Relaxed structures from a DFT study of the etch step (*O)2SiF2 + HF(g) + HF(g) → (*O)SiF3 + *OH + HF(g) (HF breaking the Si-O back bond, with a second HF as the proton's relay; once the site has reacted with 1 HF) on α-cristobalite SiO2(101) with 4.9 F per nm²

They can include metastable forms, forms that only their symmetry keeps from distorting, and reference structures, such as a clean host or a free molecule. Many lattices were held, and may come from another functional. Learned potentials proposed many of the starting structures, and made any amorphous part.

A slab (10 F, 10 H, 56 O and 32 Si atoms), relaxed in r2SCAN+rVV10 with the first 40 atoms held:
108
Lattice="12.8567 0 0 -2.0524 12.6918 0 0 0 25" pbc="T T F"
H 7.08 2.814 6
H 3.353 5.987 6
H -0.375 9.16 6
H 8.755 12.333 6
H 1.73 0.184 6.474
H 10.859 3.357 6.474
H 7.132 6.53 6.474
H 3.405 9.703 6.474
O 5.86 1.102 7.332
O 2.133 4.275 7.332
O 11.262 7.448 7.332
O 7.535 10.621 7.332
Si 6.589 2.542 7.355
Si 2.862 5.715 7.355
Si -0.866 8.888 7.355
Si 8.264 12.061 7.355
Si 2.254 0.295 7.843
O 9.267 0.518 7.774
Si 11.383 3.467 7.843
O 5.539 3.691 7.774
Si 7.656 6.64 7.843
O 1.812 6.864 7.774
Si 3.929 9.813 7.843
O 10.941 10.037 7.774
O 0 2.816 7.898
O 9.129 5.989 7.898
O 5.402 9.162 7.898
O 1.675 12.335 7.898
Si 5.232 0.017 8.345
O 2.383 1.84 8.29
Si 1.505 3.19 8.345
O 11.512 5.013 8.29
Si 10.634 6.363 8.345
O 7.785 8.186 8.29
Si 6.907 9.536 8.345
O 4.058 11.358 8.29
O 7.806 2.577 8.414
O 4.078 5.75 8.414
O 0.351 8.923 8.414
O 9.481 12.096 8.414
Si 9.101 1.716 8.848
Si 1.651 8.065 8.842
Si 10.78 11.239 8.844
O 10.407 2.674 8.867
Si 5.377 4.891 8.85
O 6.683 5.842 8.868
O 2.954 9.02 8.868
O -0.774 12.196 8.868
O 5.263 0.637 9.848
O 1.525 3.885 9.798
O 10.65 6.977 9.842
O 6.937 10.162 9.832
O 8.892 1.114 10.326
O 5.176 4.301 10.343
O 1.454 7.465 10.327
O 10.6 10.633 10.329
O 5.894 8.221 11.244
Si 4.667 0.391 11.325
Si 1.056 3.622 11.312
Si 6.386 9.768 11.294
O 1.92 11.626 11.344
O 0.465 2.127 11.38
O 9.459 5.246 11.407
Si 10.146 6.706 11.352
O 11.161 0.663 11.59
O 3.554 1.519 11.672
O 5.167 10.746 11.67
Si 9.641 1.201 11.755
O 7.319 3.753 11.805
Si 5.828 4.359 11.826
O -0.051 4.703 11.76
O 3.596 6.977 11.807
Si 2.114 7.615 11.796
O 9.087 7.856 11.773
Si -1.633 10.782 11.814
O -0.176 10.089 11.896
Si 12.595 0.986 12.238
O 2.245 9.165 12.224
O -1.434 12.331 12.226
O 9.683 2.741 12.25
O 2.338 3.784 12.279
Si 8.808 4.085 12.321
Si 5.11 7.261 12.273
Si 1.331 10.483 12.309
O 5.834 0.518 12.445
O 5.905 5.873 12.376
O 11.395 6.81 12.373
O 7.598 9.948 12.372
H 5.006 10.927 12.604
Si 3.48 2.745 12.728
O 8.892 0.281 12.848
O 4.91 3.476 12.82
Si -0.179 5.935 12.803
O 1.158 6.829 12.828
Si 8.91 9.092 12.796
O 10.205 10.047 12.826
H 7.155 12.066 12.942
F 12.437 1.485 13.722
F 5.106 7.966 13.685
F 8.774 4.603 13.806
F 1.378 11.028 13.787
Si 6.286 0.519 13.979
F 3.093 2.203 14.147
F 8.688 8.548 14.25
F 7.19 1.746 14.321
F -0.404 5.376 14.25
F 4.924 11.825 14.303
F 5.053 0.587 14.939
